Relaxed point defects in Zr9C6Ga2 (P-31m)

Each is one defect in a periodic cell, named by the atoms that it adds and removes. Nearby atoms may have rearranged, and its site needn't be the most stable one. Unless it was free, the lattice is the bulk crystal's, which may come from another functional.

One Zr vacancy (C18Ga6Zr26), relaxed in r2SCAN:
50
Lattice="8.7163 5.0323 0 -8.7163 5.0323 0 29.0543 0 9.3584" pbc="T T T"
Zr 2.893 1.64 0.043
Zr 5.817 3.35 0.014
Zr -8.676 5.032 0.011
Zr -2.879 5.032 0.011
Zr 2.908 5.032 0.014
Zr 5.817 6.714 0.014
Zr 2.893 8.425 0.043
C 12.691 5.032 1.346
C 6.792 1.683 1.432
C 3.883 3.317 1.44
C 9.647 3.26 1.355
C 0.96 5.032 1.435
C 6.805 5.032 1.417
C 3.883 6.748 1.44
C 9.647 6.805 1.355
C 6.792 8.382 1.432
Zr 10.635 1.73 2.59
Zr 7.796 3.333 2.564
Zr 13.532 3.392 2.608
Zr 4.887 5.032 2.603
Zr 16.489 5.032 2.621
Zr 7.796 6.731 2.564
Zr 13.532 6.673 2.608
Zr 10.635 8.335 2.59
Ga 11.397 3.658 4.561
Ga 11.397 6.406 4.561
Ga 14.602 1.677 4.685
Ga 17.464 3.297 4.702
Ga 17.464 6.767 4.702
Ga 14.602 8.387 4.685
Zr 21.31 3.325 6.711
Zr 21.31 6.739 6.711
Zr 18.4 1.688 6.786
Zr 15.506 3.334 6.793
Zr 12.582 5.032 6.752
Zr 18.375 5.032 6.784
Zr 24.2 5.032 6.784
Zr 15.506 6.731 6.793
Zr 18.4 8.377 6.786
C 22.267 1.691 7.937
C 19.369 3.339 7.941
C 19.369 6.725 7.941
C 22.267 8.374 7.937
C 25.17 3.341 7.974
C 16.479 5.032 7.978
C 22.279 5.032 7.957
C 28.108 5.032 7.976
C 25.17 6.724 7.974
Zr 29.062 3.362 9.343
Zr 29.062 6.703 9.343

One Ga vacancy (C18Ga5Zr27), relaxed in r2SCAN:
50
Lattice="8.7163 5.0323 0 -8.7163 5.0323 0 29.0543 0 9.3584" pbc="T T T"
Zr 0.001 0 0
Zr -2.902 1.676 0
Zr 2.905 1.681 0
Zr -5.811 3.355 0
Zr 0 3.355 0.005
Zr -2.906 5.032 0
Zr 2.905 5.033 0
Zr -0.003 6.708 0
C 6.796 1.677 1.429
C 3.865 3.341 1.429
C 9.687 3.347 1.409
C 0.944 5.031 1.422
C 6.772 5.047 1.429
C 12.582 5.034 1.409
C 3.88 6.716 1.409
C 9.696 6.732 1.422
C 6.792 8.366 1.422
Zr 10.639 1.698 2.592
Zr 13.548 3.332 2.592
Zr 7.746 3.351 2.608
Zr 4.847 5.033 2.608
Zr 10.679 5.034 2.592
Zr 16.468 5.03 2.611
Zr 7.748 6.714 2.611
Zr 13.556 6.714 2.608
Zr 10.649 8.386 2.611
Ga 14.563 1.698 4.679
Ga 11.622 3.355 4.682
Ga 11.585 6.731 4.679
Ga 17.433 6.668 4.679
Ga 14.527 8.387 4.677
Zr 18.4 1.682 6.747
Zr 15.5 3.353 6.747
Zr 18.398 5.03 6.747
Zr 21.317 3.332 6.767
Zr 12.586 5.033 6.751
Zr 24.186 5.034 6.767
Zr 15.51 6.731 6.767
Zr 21.309 6.714 6.751
Zr 18.403 8.383 6.751
C 22.269 1.683 7.949
C 19.356 3.334 7.937
C 25.178 3.347 7.949
C 16.489 5.031 7.937
C 22.283 5.034 7.949
C 28.094 5.047 7.93
C 19.353 6.709 7.93
C 25.169 6.732 7.937
C 22.284 8.373 7.93
Zr 26.149 8.387 9.354

One C vacancy (C17Ga6Zr27, net moment 0.2 μB), relaxed in r2SCAN:
50
Lattice="8.7163 5.0323 0 -8.7163 5.0323 0 29.0543 0 9.3584" pbc="T T T"
Zr 5.809 3.347 0.004
Zr 0.002 3.351 0.011
Zr 2.909 5.032 0.015
Zr 8.722 5.032 0.008
Zr 0.002 6.714 0.011
Zr 5.809 6.717 0.004
C 6.775 1.684 1.408
C 3.882 3.325 1.42
C 9.705 3.349 1.415
C 0.957 5.032 1.419
C 6.762 5.032 1.412
C 3.882 6.739 1.42
C 9.705 6.715 1.415
C 6.775 8.381 1.408
Zr 10.648 1.701 2.61
Zr 7.74 3.344 2.601
Zr 13.586 3.307 2.637
Zr 4.86 5.032 2.596
Zr 16.476 5.032 2.587
Zr 7.74 6.721 2.601
Zr 13.586 6.758 2.637
Zr 10.648 8.364 2.61
Zr 10.539 5.032 2.708
Ga 14.517 1.683 4.682
Ga 11.666 3.381 4.685
Ga 17.416 3.364 4.677
Ga 11.666 6.684 4.685
Ga 17.416 6.701 4.677
Ga 14.517 8.382 4.682
Zr 18.417 1.706 6.746
Zr 18.417 8.359 6.746
Zr 15.511 3.346 6.763
Zr 21.304 3.347 6.76
Zr 12.574 5.032 6.796
Zr 18.385 5.032 6.766
Zr 24.194 5.032 6.774
Zr 15.511 6.718 6.763
Zr 21.304 6.717 6.76
C 22.276 1.704 7.973
C 19.364 3.342 7.953
C 25.174 3.346 7.959
C 16.477 5.032 7.957
C 22.302 5.032 7.972
C 28.087 5.032 7.966
C 19.364 6.722 7.953
C 25.174 6.719 7.959
C 22.276 8.361 7.973
Zr 31.926 1.732 9.333
Zr 26.221 5.032 9.308
Zr 31.926 8.333 9.333
